Relaxed surfaces of WMo2Se6 (Cmcm)

Miller indices refer to the conventional cell with roughly a = 9.9 Å, b = 5.7 Å, c = 13.5 Å. A slab's termination, or an adsorbate's site, needn't be the most stable one. Unless it was free, the lattice is the bulk crystal's, which may come from another functional.

A (001) slab (4 Mo, 12 Se and 2 W atoms), relaxed in r2SCAN:
18
Lattice="5.7504 0 0 -2.8751 4.98 0 0 0 24.8816" pbc="T T F"
Se 0.96 1.664 7.37
Se 3.832 3.321 7.371
Se 0.96 4.979 7.371
Mo 1.917 0.001 9.026
Mo -0.958 1.661 9.026
W 1.917 3.321 9.026
Se 0.96 1.663 10.683
Se 3.832 3.321 10.682
Se 0.96 4.979 10.682
Se 1.915 0.001 14.199
Se -0.956 1.659 14.199
Se 1.915 3.317 14.199
W 0.958 1.659 15.855
Mo 3.833 3.319 15.856
Mo 0.958 4.979 15.856
Se 1.915 0.001 17.511
Se -0.956 1.659 17.511
Se 1.915 3.316 17.511
